Relaxed surfaces of NaTaTe2 (P21/m)

Miller indices refer to the conventional cell with roughly a = 6.8 Å, b = 3.8 Å, c = 8.2 Å, beta = 106.0°. A slab's termination, or an adsorbate's site, needn't be the most stable one. Unless it was free, the lattice is the bulk crystal's, which may come from another functional.

A (001) slab (4 Na, 4 Ta and 8 Te atoms), relaxed in r2SCAN+rVV10:
16
Lattice="3.7634 0 0 0 6.6483 0 0 0 30.5881" pbc="T T F"
Na 2.823 4.634 7.793
Te 2.823 0.651 9.229
Te 0.941 3.835 9.931
Ta 0.941 1.19 11.225
Ta 2.823 5.482 11.36
Te 2.823 2.792 12.755
Te 0.941 6.062 13.346
Na 0.941 3.589 15.182
Na 2.823 0.792 15.406
Te 2.823 4.967 17.242
Te 0.941 1.589 17.833
Ta 0.941 5.548 19.228
Ta 2.823 3.191 19.363
Te 2.823 0.546 20.657
Te 0.941 3.73 21.359
Na 0.941 6.396 22.795

A (10-2) slab (6 Na, 6 Ta and 12 Te atoms), relaxed in r2SCAN+rVV10 with the first 10 atoms held:
24
Lattice="3.7634 0 0 0 13.6047 0 0 0 26.6741" pbc="T T F"
Te 0.941 10.314 11.342
Te 2.823 3.551 11.44
Na 0.941 5.873 12.305
Ta 2.823 11.97 12.582
Te 0.941 0.544 12.874
Te 2.823 7.931 13.8
Ta 0.941 10.109 14.092
Na 2.823 2.602 14.369
Te 0.941 4.924 15.234
Te 2.823 11.766 15.332
Te 0.941 2.34 7.321
Na 0.941 12.942 7.653
Te 0.941 5.937 8.739
Ta 2.823 3.792 8.769
Te 2.823 13.344 9.935
Ta 0.941 1.917 10.161
Na 2.823 8.028 10.17
Na 0.941 0.447 16.504
Ta 2.823 6.558 16.513
Te 0.941 8.736 16.739
Te 2.823 2.538 17.935
Ta 0.941 4.683 17.905
Na 2.823 9.137 19.021
Te 2.823 6.134 19.353
